Relaxed structures: P-3m1 CaCd2Sb2(0001) on F-43m GaAs(111)B

3 cells of CaCd2Sb2(0001) on 4 of GaAs(111)B, with [01-10] along [10-1]; the film is strained by −1.1% and −1.1% in the plane and +0.9% along its normal. The learned potential PET-MAD placed the film on the substrate, for up to three pairs of terminations. DFT then relaxed up to 6 Å on each side of the interface, with the rest of the substrate held and the rest of the film rigid, and the same atoms of each slab alone.

The interface (28 As, 9 Ca, 18 Cd, 28 Ga and 18 Sb atoms), relaxed in r2SCAN+rVV10:
101
Lattice="7.9899 0 0 -3.9949 6.9194 0 0 0 57.6" pbc="T T F"
Ga 3.992 2.481 7.219
Ga -2.154 5.673 7.219
Ga 2.153 5.671 7.215
As -0.003 0.291 7.303
As -1.746 3.308 7.301
As 1.741 3.31 7.3
As 0 6.915 7.363
Ga 0.002 0.004 9.784
Ga -1.991 3.454 9.784
Ga 1.993 3.455 9.781
Ga 0.003 6.918 9.858
As 1.993 1.155 10.648
As 6.001 1.155 10.649
As 0.002 4.604 10.648
As 3.996 4.611 10.638
Ga 1.998 1.153 13.085
Ga 5.992 1.153 13.085
Ga 0 4.613 13.085
Ga 3.995 4.613 13.085
As 0 2.307 13.901
As 3.995 2.307 13.901
As -1.998 5.766 13.901
As 1.998 5.766 13.901
Ga 0 2.307 16.347
Ga 3.995 2.307 16.347
Ga -1.998 5.766 16.347
Ga 1.998 5.766 16.347
As 0 0 17.163
As 3.995 0 17.163
As -1.997 3.46 17.163
As 1.997 3.46 17.163
Ga 0 0 19.609
Ga 3.995 0 19.609
Ga -1.997 3.46 19.609
Ga 1.997 3.46 19.609
As 1.998 1.153 20.424
As 5.992 1.153 20.424
As 0 4.613 20.424
As 3.995 4.613 20.424
Ga 1.998 1.153 22.871
Ga 5.992 1.153 22.871
Ga 0 4.613 22.871
Ga 3.995 4.613 22.871
As -0.008 2.325 23.688
As 3.983 2.29 23.686
As -1.998 5.765 23.675
As 2.018 5.764 23.683
Ga 3.997 2.225 26.134
Ga -0.078 2.345 26.136
Ga -2.007 5.764 26.119
Ga 2.059 5.824 26.131
As 1.996 3.469 26.898
As 0.059 0.085 26.983
As 5.88 3.476 26.984
As 0.029 6.822 26.977
Ga 1.994 3.467 29.333
Cd 0.454 0.77 29.496
Cd 5.094 3.456 29.494
Cd 0.433 6.145 29.489
Sb 3.188 1.408 30.768
Sb -0.382 3.469 30.767
Sb 3.174 5.51 30.758
Ca 5.99 1.156 32.465
Ca -1.999 5.768 32.463
Ca 1.993 3.458 32.891
Sb 0.64 1.114 34.41
Sb 4.706 3.462 34.407
Sb 0.641 5.809 34.407
Cd 3.329 1.159 35.438
Cd -0.665 3.466 35.438
Cd 3.33 5.772 35.438
Cd 0.666 1.158 37.395
Cd 4.661 3.465 37.395
Cd 0.666 5.771 37.395
Sb 3.329 1.159 38.427
Sb -0.666 3.466 38.427
Sb 3.329 5.772 38.427
Ca 5.993 1.159 40.239
Ca 1.998 3.465 40.239
Ca -1.997 5.772 40.239
Sb 0.668 1.159 42.051
Sb 4.663 3.466 42.051
Sb 0.668 5.772 42.051
Cd 3.329 1.159 43.083
Cd -0.665 3.466 43.083
Cd 3.33 5.772 43.083
Cd 0.666 1.158 45.04
Cd 4.661 3.465 45.04
Cd 0.666 5.771 45.04
Sb 3.329 1.159 46.072
Sb -0.666 3.466 46.072
Sb 3.329 5.772 46.072
Ca 5.994 1.16 47.863
Ca 1.999 3.466 47.863
Ca -1.996 5.773 47.863
Sb 0.662 1.158 49.828
Sb 4.657 3.464 49.828
Sb 0.662 5.771 49.828
Cd 3.325 1.159 50.424
Cd -0.67 3.466 50.424
Cd 3.325 5.772 50.424

The strained slab of P-3m1 CaCd2Sb2(0001) alone (9 Ca, 18 Cd and 18 Sb atoms), relaxed in r2SCAN+rVV10:
45
Lattice="7.9899 0 0 -3.9949 6.9194 0 0 0 33.6" pbc="T T F"
Cd 0.661 1.149 6.621
Cd 4.656 3.456 6.622
Cd 0.661 5.762 6.621
Sb 3.327 1.154 7.222
Sb -0.668 3.461 7.221
Sb 3.327 5.767 7.222
Ca 5.989 1.149 9.162
Ca 1.994 3.456 9.162
Ca -2.001 5.762 9.162
Sb 0.663 1.15 10.966
Sb 4.658 3.456 10.966
Sb 0.663 5.763 10.966
Cd 3.329 1.154 11.988
Cd -0.666 3.46 11.988
Cd 3.329 5.767 11.988
Cd 0.666 1.153 13.945
Cd 4.661 3.459 13.945
Cd 0.666 5.766 13.945
Sb 3.329 1.153 14.977
Sb -0.666 3.46 14.977
Sb 3.329 5.766 14.977
Ca 5.993 1.153 16.789
Ca 1.998 3.459 16.789
Ca -1.997 5.766 16.789
Sb 0.667 1.154 18.601
Sb 4.662 3.46 18.601
Sb 0.667 5.767 18.601
Cd 3.329 1.154 19.633
Cd -0.666 3.46 19.633
Cd 3.329 5.767 19.633
Cd 0.666 1.153 21.59
Cd 4.661 3.459 21.59
Cd 0.666 5.766 21.59
Sb 3.329 1.153 22.622
Sb -0.666 3.46 22.622
Sb 3.329 5.766 22.622
Ca 5.994 1.154 24.414
Ca 1.999 3.46 24.414
Ca -1.996 5.767 24.414
Sb 0.662 1.152 26.378
Sb 4.657 3.459 26.378
Sb 0.662 5.765 26.378
Cd 3.325 1.153 26.974
Cd -0.67 3.46 26.974
Cd 3.325 5.766 26.974

The interface (28 As, 9 Ca, 18 Cd, 28 Ga and 18 Sb atoms), relaxed in r2SCAN+rVV10:
101
Lattice="7.9899 0 0 -3.9949 6.9194 0 0 0 60.48" pbc="T T F"
As -2.003 5.761 7.515
Ga -2.003 3.704 9.073
Ga -3.782 6.794 9.081
Ga -0.223 6.79 9.083
As 5.984 1.148 9.602
Ga 1.994 3.463 9.956
As 1.994 1.129 10.221
As -0.03 4.619 10.222
As 4.017 4.624 10.225
Ga 5.992 1.155 12.319
Ga 1.997 1.166 12.643
Ga 0.011 4.606 12.643
Ga 3.985 4.607 12.646
As 0 2.307 13.377
As 3.995 2.307 13.377
As -1.998 5.766 13.377
As 1.998 5.766 13.377
Ga 0 2.307 15.823
Ga 3.995 2.307 15.823
Ga -1.998 5.766 15.823
Ga 1.998 5.766 15.823
As 0 0 16.639
As 3.995 0 16.639
As -1.997 3.46 16.639
As 1.997 3.46 16.639
Ga 0 0 19.085
Ga 3.995 0 19.085
Ga -1.997 3.46 19.085
Ga 1.997 3.46 19.085
As 1.998 1.153 19.901
As 5.992 1.153 19.901
As 0 4.613 19.901
As 3.995 4.613 19.901
Ga 1.998 1.153 22.347
Ga 5.992 1.153 22.347
Ga 0 4.613 22.347
Ga 3.995 4.613 22.347
As 0 2.307 23.163
As 3.995 2.307 23.163
As -1.998 5.766 23.163
As 1.998 5.766 23.163
Ga 0.015 2.295 25.614
Ga 3.99 2.307 25.609
Ga -2.021 5.755 25.615
Ga 1.995 5.793 25.615
As 7.988 0.001 26.416
As -1.977 3.445 26.441
As 1.991 3.489 26.438
As -0.029 6.907 26.441
Ga 3.973 0.497 28.822
Ga 2.453 3.205 28.809
Ga 5.555 3.193 28.819
Ga 3.99 6.915 28.844
As 1.899 1.136 29.896
As 6.048 1.08 29.897
As 4.011 4.693 29.894
Cd 5.365 0.099 32.421
Cd 1.41 2.215 32.413
Cd 5.208 4.596 32.415
Sb -0.003 4.608 32.929
Sb 3.995 2.302 33.504
Sb 3.994 6.916 33.466
Ca -1.27 2.407 35.077
Ca 2.561 4.615 35.09
Ca -1.279 6.827 35.091
Sb 5.342 0.021 36.955
Sb 1.344 2.292 36.961
Sb 5.312 4.615 36.964
Cd 0.008 0.008 37.963
Cd 4.003 2.315 37.963
Cd 0.008 4.621 37.963
Cd 5.334 0.007 39.92
Cd 1.339 2.313 39.92
Cd -2.656 4.62 39.92
Sb 0.007 0.008 40.952
Sb 4.002 2.314 40.952
Sb 0.007 4.621 40.952
Ca 2.671 0.007 42.764
Ca -1.324 2.314 42.764
Ca 2.671 4.62 42.764
Sb 5.336 0.008 44.576
Sb 1.341 2.315 44.576
Sb -2.654 4.621 44.576
Cd 0.008 0.008 45.608
Cd 4.003 2.315 45.608
Cd 0.008 4.621 45.608
Cd 5.334 0.007 47.565
Cd 1.339 2.313 47.565
Cd -2.656 4.62 47.565
Sb 0.007 0.008 48.597
Sb 4.002 2.314 48.597
Sb 0.007 4.621 48.597
Ca 2.672 0.008 50.388
Ca -1.323 2.315 50.388
Ca 2.672 4.621 50.388
Sb 5.33 0.006 52.353
Sb 1.335 2.313 52.353
Sb -2.66 4.619 52.353
Cd 0.003 0.008 52.949
Cd 3.998 2.314 52.949
Cd 0.003 4.621 52.949
